Relaxed structures: amorphous Si84Mg16 oxynitride with 69% N

A learned potential made each cell by melting and quenching, and DFT then relaxed it at 0 K.

A cell of the glass, with its volume free (Mg8N40O18Si35), relaxed in r2SCAN+rVV10:
101
Lattice="10.566 0 0 0 10.566 0 0 0 10.566" pbc="T T T"
N 7.775 2.355 0.006
O 1.864 2.431 0.199
N 1.509 10.519 0.165
Si 4.977 5.038 0.303
Si 2.165 4.009 0.427
N 4.665 6.691 0.496
N 6.664 4.67 0.812
N 1.069 7.786 0.939
N 3.844 3.94 0.974
Si 4.579 2.355 1.077
Si 2.036 1.14 1.161
O 10.124 2.643 1.174
Si 7.829 5.839 1.196
Mg 9.66 7.709 1.233
Si 4.281 8.126 1.336
O 3.59 1.187 1.583
Si 7.253 3.063 1.587
N 1.183 4.488 1.708
O 7.59 7.379 1.721
N 9.449 9.716 1.858
O 9.215 5.496 2.041
N 5.821 2.363 2.259
Si 10.048 3.907 2.257
N 3.074 8.693 2.393
Si 1.682 7.721 2.514
O 1.235 0.906 2.581
N 5.441 8.422 2.675
N 8.392 3.28 2.811
O 7.202 0.317 2.87
Si 0.17 10.304 2.87
Si 6.815 7.558 3.216
Si 1.539 4.814 3.338
Si 8.431 9.948 3.274
Si 6.009 1.197 3.526
N 1.552 6.482 3.616
O 0.95 8.949 3.645
Si 4.199 9.201 3.578
N 6.674 5.972 3.72
N 0.027 4.124 3.931
N 4.647 0.205 3.992
Mg 8.546 5.113 3.974
N 9.683 0.222 4.149
N 7.927 8.57 4.138
O 2.784 4.238 4.264
Mg 9.413 2.436 4.478
O 3.42 8.583 4.929
Si 6.15 5.321 5.179
Si 1.796 8.879 5.215
N 6.27 1.54 5.262
Mg 0.512 5.997 5.426
N 5.234 3.926 5.464
Si 4.654 0.913 5.573
Si 3.571 3.733 5.592
N 9.083 6.553 5.596
Si 8.563 8.187 5.746
N 1.482 10.476 5.718
Si 10.305 0.084 5.789
N 7.651 4.279 5.797
N 3.391 2.086 5.877
O 9.787 1.548 6.24
N 5.474 6.488 6.198
Si 6.512 2.974 6.257
Mg 3.526 7.035 6.344
N 1.512 7.621 6.326
N 9.87 9.121 6.463
Si 8.79 5.266 6.685
Si 2.543 0.857 6.756
O 3.065 4.785 6.843
O 4.006 10.52 6.761
N 7.333 8.522 6.903
N 10.348 4.547 7.071
Si 6.448 7.114 7.35
Si 0.461 8.19 7.568
Mg 10.532 2.492 7.7
N 6.685 2.644 7.905
N 7.767 6.001 7.994
N 1.682 1.373 8.055
O 3.377 6.83 8.385
Si 3.364 5.121 8.462
N 10.419 6.789 8.522
Si 7.037 9.178 8.496
Si 0.317 5.055 8.637
N 5.821 7.937 8.726
N 1.034 9.193 8.816
Mg 6.78 4.385 8.929
Si 8.812 6.965 9.007
N 6.968 0.06 9.232
Si 0.909 0.378 9.17
N 4.849 4.842 9.172
Si 6.599 1.683 9.322
O 8.438 8.538 9.331
N 9.946 1.156 9.391
N 1.911 4.748 9.357
O 9.908 3.953 9.503
Si 4.39 7.534 9.516
O 5.215 1.993 10.185
Si 9.484 2.504 10.275
N 3.598 8.769 10.363
Si 1.835 8.887 10.402
Mg 8.673 10.427 10.433
O 8.713 6.297 10.459

A cell of the glass, with its volume free (Mg7N40O17Si35), relaxed in r2SCAN+rVV10:
99
Lattice="10.4557 0 0 0 10.4557 0 0 0 10.4557" pbc="T T T"
Si 2.96 1.378 0.185
N 8.043 10.403 0.159
Mg 6.28 1.775 0.256
O 6.661 3.684 0.346
Si 8.266 4.153 0.549
N 4.52 0.641 0.642
N 6.099 6.387 0.628
N 0.925 7.133 0.618
N 4.373 4.226 0.848
N 8.978 2.628 1.029
Si 5.03 7.65 1.042
Si 6.074 4.83 1.41
N 1.986 1.259 1.536
N 5.824 9.072 1.708
Si 7.298 9.987 1.702
N 7.855 5.011 1.949
N 3.962 6.748 2.087
Si 0.463 7.677 2.07
N 6.905 1.111 2.221
Si 3.796 4.978 2.25
N 0.5 9.401 2.27
Si 4.676 10.268 2.268
N 3.229 9.265 2.487
Si 1.887 10.348 2.472
Si 8.289 2.008 2.588
O 8.266 9.294 2.797
O 5.357 4.692 2.947
N 9.636 7.075 2.87
Mg 1.639 2.621 3.081
Si 8.283 6.203 3.085
Si 3.121 7.675 3.233
N 9.574 1.111 3.318
N 2.613 4.436 3.334
O 1.574 7.236 3.273
Si 9.691 9.857 3.276
N 4.686 0.581 3.791
O 7.062 6.926 3.769
N 7.825 2.933 3.97
O 2.01 0.799 4.066
Mg 5.594 6.009 4.328
O 9.05 5.313 4.536
Mg 0.232 6.444 4.505
Mg 6.226 1.683 4.561
Si 9.085 3.736 4.583
N 3.632 6.683 4.73
Si 3.426 0.213 4.828
N 0.178 2.992 4.841
Si 2.892 5.048 4.9
Si 9.921 1.221 5.023
N 10.158 9.867 4.964
N 2.709 9.085 5.18
O 3.88 4.039 5.735
Si 1.077 9.234 5.826
N 1.494 5.156 5.954
Si 3.665 7.89 5.986
O 6.632 0.366 6.063
N 0.494 7.677 6.124
O 5.754 5.567 6.243
O 6.18 2.965 6.427
Si 0.717 3.603 6.423
N 5.253 8.396 6.363
Mg 8.995 8.512 6.437
N 3.888 0.57 6.501
N 9.388 1.551 6.565
Si 5.121 4.082 6.81
O 7.771 7.172 6.873
Si 5.452 10.106 6.88
Si 1.387 6.586 7.046
Si 6.216 7.015 6.966
N 1.141 10.355 7.134
O 9.788 4.245 7.164
Mg 7.48 1.759 7.253
N 2.987 7.26 7.435
Si 2.513 0.875 7.541
N 1.639 2.563 7.476
Si 10.037 0.498 7.76
N 8.843 9.789 8.009
O 4.601 3.955 8.378
N 0.489 6.261 8.452
N 5.668 6.616 8.519
Si 9.739 5.048 8.614
N 5.898 10.082 8.608
Si 4.011 7.024 8.88
N 3.092 0.464 9.115
Si 1.034 2.7 9.13
Si 7.655 9.544 9.147
O 7.734 2.037 9.168
N 10.39 1.363 9.276
N 3.004 5.762 9.547
O 0.172 4.028 9.585
N 8.333 5.277 9.567
O 7.648 8.001 9.649
Si 7.002 6.525 9.651
Si 4.471 9.98 9.666
Si 3.662 4.183 9.758
Si 1.44 6.321 9.854
N 2.514 2.922 9.987
N 4.185 8.307 10.057
Si 8.9 1.456 10.165

A cell of the glass, with its volume free (Mg7N40O19Si36), relaxed in r2SCAN+rVV10:
102
Lattice="10.4165 0 0 0 10.4165 0 0 0 10.4165" pbc="T T T"
Si 9.95 2.245 0.04
N 9.485 7.668 0.011
O 6.336 3.881 0.062
Si 3.189 8.714 0.08
Si 4.252 1.347 0.243
N 0.857 1.166 0.278
O 5.922 1.4 0.331
Si 0.656 7.261 0.326
Mg 4.202 4.364 0.408
N 4.263 7.485 0.546
N 1.607 8.742 0.745
Si 7.002 2.526 0.763
N 10.023 3.681 0.854
Si 1.26 4.31 1.088
N 7.959 5.533 1.411
Mg 8.038 7.53 1.424
Si 1.023 10.261 1.389
N 3.982 2.419 1.529
N 0.577 5.928 1.484
Mg 5.799 9.42 1.527
Si 9.49 5.095 1.638
N 9.918 10.138 2.074
O 4.607 5.302 2.183
Si 4.663 6.964 2.197
N 2.405 0.287 2.439
N 7.255 2.629 2.392
N 1.501 3.271 2.504
N 6.267 7.568 2.467
Si 2.745 2.025 2.591
Mg 8.237 0.763 2.874
Mg 5.168 3.586 3.171
N 3.634 7.882 3.211
N 9.425 4.809 3.439
N 6.694 9.922 3.44
N 8.923 7.893 3.488
Si 10.054 9.214 3.457
Si 8.019 3.471 3.648
Si 2.855 9.347 3.551
Si 0.302 3.596 3.72
Si 7.072 8.194 3.85
N 9.402 2.447 4.038
O 3.419 2.443 4.125
N 1.183 8.848 4.096
Si 9.263 6.396 4.318
O 9.283 10.264 4.519
N 6.739 3.886 4.628
O 7.6 6.358 4.621
O 4.102 10.066 4.567
O 1.225 1.275 4.701
Si 5.764 10.103 4.884
Si 10.03 1.193 4.983
N 1.222 3.88 5.113
Si 2.198 2.494 5.244
Mg 4.118 7.521 5.226
Si 6.458 5.345 5.35
O 4.867 5.701 5.378
N 0.176 6.49 5.435
N 6.311 8.417 5.54
Si 1.006 8.061 5.639
O 6.358 0.954 5.735
Si 0.761 5.036 6.344
N 2.519 8.221 6.334
O 10.323 8.928 6.54
N 9.836 1.255 6.635
O 2.549 2.184 6.758
N 9.674 4.346 6.929
N 6.908 5.777 6.973
Mg 4.194 4.702 7.098
Si 6.729 7.597 7.145
Si 6.446 1.845 7.157
N 5.056 2.772 7.298
N 2.082 5.068 7.347
Si 9.499 2.701 7.411
N 7.789 2.891 7.515
Si 10.265 10.227 7.494
N 4.08 10.405 7.451
Si 3.835 1.705 7.645
Si 8.07 4.656 7.594
Si 2.708 9.338 7.568
O 8.126 7.869 7.939
N 1.433 0.022 8.087
N 6.517 0.512 8.35
N 5.506 8.133 8.267
Si 5.205 9.81 8.595
O 0.117 2.422 8.805
N 9.194 10.087 8.783
O 3.038 8.458 8.901
Si 2.377 5.426 8.975
N 4.129 5.591 8.954
Si 1.603 1.328 9.18
O 8.341 4.959 9.158
N 3.239 1.807 9.277
Si 8.685 8.537 9.318
O 1.397 6.67 9.429
Si 7.795 0.388 9.462
Si 4.963 6.932 9.456
O 6.463 6.526 9.982
N 2.268 4.28 10.241
O 7.419 9.358 10.308
N 8.327 1.744 10.369
Si 7.305 5.231 10.363
N 4.377 10.033 10.402
